Relaxed crystal structures

BeP2O6 (I-42m), relaxed in PBE:
{"group": "I-42m", "cell": {"a": 8.271, "c": 8.438}, "sites": [["Be", "4d", 0, 0.5, 0.25], ["P", "8g", 0.2577, 0, 0.5], ["O", "8i", 0.138, 0.138, 0.4348], ["O", "16j", 0.3491, 0.0618, 0.641]]}

Be4P2O5F8 (C2), relaxed in PBE:
{"group": "C2", "cell": {"a": 9.299, "b": 12.044, "c": 8.427, "beta": 113.58}, "sites": [["Be", "4c", 1.0343, 0.7871, 0.3581], ["Be", "4c", 0.8444, 0.6287, 0.3974], ["P", "4c", 0.1307, 0.9616, 0.1699], ["O", "2a", 0, 0.0176, 0], ["O", "4c", 0.1962, 0.0522, 0.3002], ["O", "4c", 1.0635, 0.861, 0.2184], ["F", "4c", 0.2567, 0.9231, 0.1037], ["F", "2b", 0, 0.8561, 0.5], ["F", "2b", 0, 0.5597, 0.5], ["F", "4c", 0.1126, 0.7076, 0.7283], ["F", "4c", 0.1773, 0.708, 0.4642]]}

POF3 (R3m), relaxed in PBE:
{"group": "R3m", "cell": {"a": 8.581, "c": 5}, "sites": [["P", "3a", 0, 0, 0], ["O", "3a", 0, 0, 0.2908], ["F", "9b", 0.0932, 0.9068, 0.8621]]}

Be5(P2O7)F6 (C2), relaxed in PBE:
{"group": "C2", "cell": {"a": 11.639, "b": 15.586, "c": 7.447, "beta": 123.04}, "sites": [["Be", "4c", 0.03, 0.9392, 0.2028], ["Be", "4c", 0.3691, 0.1675, 0.3127], ["Be", "2b", 0, 0.8285, 0.5], ["P", "4c", 0.1372, 0.0537, 0.077], ["O", "2a", 0, 0.112, 0], ["O", "4c", 0.1615, -0.0001, 0.2666], ["O", "4c", 0.1053, -0.0003, 0.8839], ["O", "4c", 0.2508, 0.1197, 0.1395], ["F", "2a", 0, 0.8815, 0], ["F", "4c", 0.0577, 0.8792, 0.3919], ["F", "2b", 0, 0.6249, 0.5], ["F", "4c", 0.3824, 0.2635, 0.3284]]}

Be4P2O5F8 (C2), relaxed in PBE:
{"group": "C2", "cell": {"a": 9.612, "b": 9.378, "c": 8.715, "beta": 96.71}, "sites": [["Be", "4c", 0.8608, 0.0927, 0.4114], ["Be", "4c", 0.1213, 0.8132, 0.4131], ["P", "4c", 0.9468, 0.9382, 0.1519], ["O", "2a", 0, 0.0062, 0], ["O", "4c", 0.8825, 0.0576, 0.2334], ["O", "4c", 0.0619, 0.8507, 0.2364], ["F", "4c", 0.8284, 0.8351, 0.0828], ["F", "2b", 0, 0.1536, 0.5], ["F", "2b", 0, 0.7504, 0.5], ["F", "4c", 0.8226, 0.9519, 0.4972], ["F", "4c", 0.7416, 0.2031, 0.4167]]}

Be2PO2F5 (C2), relaxed in PBE:
{"group": "C2", "cell": {"a": 11.735, "b": 14.999, "c": 7.269, "beta": 126.28}, "sites": [["Be", "4c", 0.003, 0, 0.1515], ["Be", "2a", 0, 0.1677, 0], ["Be", "2b", 0, 0.884, 0.5], ["P", "4c", 0.2462, 0.2765, 0.3428], ["O", "4c", 0.1407, 0.2277, 0.1273], ["O", "4c", 0.3595, 0.3245, 0.3479], ["F", "4c", 0.1208, 0.9788, 0.1108], ["F", "4c", 0.0031, 0.1038, 0.1788], ["F", "4c", 0.01, 0.9468, 0.3355], ["F", "4c", 0.3143, 0.2118, 0.55], ["F", "4c", 0.1693, 0.3423, 0.4009]]}

Be2PO2F5 (P1), relaxed in PBE:
{"group": "P1", "cell": {"a": 7.316, "b": 7.412, "c": 9.186, "alpha": 94.5, "beta": 72.15, "gamma": 102.93}, "sites": [["Be", "1a", 0.0292, 0.9851, 0.1018], ["Be", "1a", 0.9179, -0.0405, 0.9066], ["Be", "1a", 0.3188, 0.0631, 0.8297], ["Be", "1a", 0.6349, 0.8353, 0.722], ["P", "1a", 0.8668, 1.0324, 0.4329], ["P", "1a", 0.4127, 0.4503, 0.7337], ["O", "1a", 0.9837, 0.9737, 0.2796], ["O", "1a", 0.7825, 0.8868, 0.5524], ["O", "1a", 0.436, 0.2704, 0.7809], ["O", "1a", 0.5705, 0.6145, 0.7416], ["F", "1a", 0.922, 0.1149, 0.0377], ["F", "1a", 0.9397, 0.8091, 1.0124], ["F", "1a", 0.2536, 0.0411, 0.0102], ["F", "1a", 0.1223, 0.012, 0.7797], ["F", "1a", 0.7028, 0.1234, 0.4152], ["F", "1a", 0.9962, 0.2009, 0.4911], ["F", "1a", 0.7416, 0.9194, 0.8456], ["F", "1a", 0.208, 0.4888, 0.826], ["F", "1a", 0.3918, 0.4304, 0.5691], ["F", "1a", 0.4498, -0.0774, 0.7511]]}

Be2PO2F5 (Cm), relaxed in PBE:
{"group": "Cm", "cell": {"a": 16.322, "b": 9.58, "c": 7.178, "beta": 115.69}, "sites": [["Be", "2a", 0.0124, 0, 0.1624], ["Be", "2a", 0.9962, 0, 0.8474], ["Be", "2a", 0.1741, 0, 0.1299], ["Be", "2a", 0.8878, 0, 0.3732], ["P", "4b", 0.2771, 0.2498, 0.3354], ["O", "4b", 0.235, 0.1392, 0.1753], ["O", "4b", 0.3288, 0.3606, 0.2853], ["F", "4b", 0.983, 0.1194, 0.9888], ["F", "2a", 0.1193, 0, 0.27], ["F", "2a", 0.0995, 0, 0.8959], ["F", "2a", 0.9699, 0, 0.3135], ["F", "2a", 0.9301, 0, 0.619], ["F", "4b", 0.3389, 0.1814, 0.5469], ["F", "4b", 0.2036, 0.3187, 0.3892]]}
